Relaxed surfaces of GeSi2Se6 (Ibam)

Miller indices refer to the conventional cell with roughly a = 9.7 Å, b = 6.0 Å, c = 17.9 Å. A slab's termination, or an adsorbate's site, needn't be the most stable one. Unless it was free, the lattice is the bulk crystal's, which may come from another functional.

A (110) slab (4 Ge, 24 Se and 8 Si atoms), relaxed in r2SCAN+rVV10:
36
Lattice="10.5362 0 0 -4.6126 9.4729 0 0 0 22.5335" pbc="T T F"
Se 8.763 2.624 6.934
Se 3.65 5.838 6.931
Se -1.477 9.027 6.934
Se 5.071 2.623 8.267
Se 0.138 5.707 8.267
Se 5.573 8.913 8.316
Si 1.8 0.107 8.699
Si -0.692 1.665 8.699
Ge 7.309 3.257 8.678
Si 4.766 4.858 8.659
Si 2.282 6.412 8.659
Ge -0.272 7.997 8.678
Se 6.915 5.56 9.022
Se 1.971 8.651 9.022
Se 1.461 2.336 9.065
Se 3.405 5.445 10.399
Se 8.491 2.243 10.455
Se -1.701 8.616 10.455
Se 5.007 2.493 12.079
Se 0.05 5.593 12.079
Se 5.48 8.763 12.135
Se 1.501 2.4 13.469
Se 6.914 5.558 13.511
Se 1.97 8.649 13.511
Si 3.654 3.071 13.834
Si 1.161 4.629 13.834
Ge 6.189 1.479 13.856
Ge -1.379 6.212 13.856
Si 6.603 7.797 13.875
Si 4.119 9.35 13.875
Se 3.312 5.296 14.218
Se 8.427 2.113 14.267
Se -1.789 8.502 14.267
Se 4.735 2.112 15.6
Se -0.174 5.182 15.6
Se 5.235 8.371 15.603

A (110) slab with CO added as an adsorbate (1 C, 4 Ge, 1 O, 24 Se and 8 Si atoms), relaxed in r2SCAN+rVV10 with the first 18 atoms held:
38
Lattice="10.5362 0 0 -4.6126 9.4729 0 0 0 22.5335" pbc="T T F"
Se 8.763 2.624 5.684
Se 3.65 5.838 5.681
Se -1.477 9.027 5.684
Se 5.071 2.623 7.017
Se 0.138 5.707 7.017
Se 5.573 8.913 7.066
Si 1.8 0.107 7.449
Si -0.692 1.665 7.449
Ge 7.309 3.257 7.428
Si 4.766 4.858 7.409
Si 2.282 6.412 7.409
Ge -0.272 7.997 7.428
Se 1.461 2.336 7.815
Se 6.915 5.56 7.772
Se 1.971 8.651 7.772
Se 3.405 5.445 9.149
Se 8.491 2.243 9.205
Se -1.701 8.616 9.205
Se 5.008 2.475 10.824
Se 0.052 5.58 10.819
Se 5.477 8.75 10.879
Se 1.495 2.381 12.175
Se 6.911 5.537 12.239
Se 1.97 8.629 12.251
Ge 6.186 1.458 12.603
Si 3.647 3.04 12.576
Si 1.157 4.606 12.572
Ge -1.384 6.192 12.592
Si 6.599 7.775 12.614
Si 4.117 9.332 12.621
Se 8.424 2.092 13.022
Se 3.306 5.264 12.976
Se -1.796 8.48 13.016
Se 4.72 2.071 14.341
Se -0.183 5.157 14.336
Se 5.231 8.342 14.345
O 1.492 2.202 15.924
C 0.399 1.987 16.101
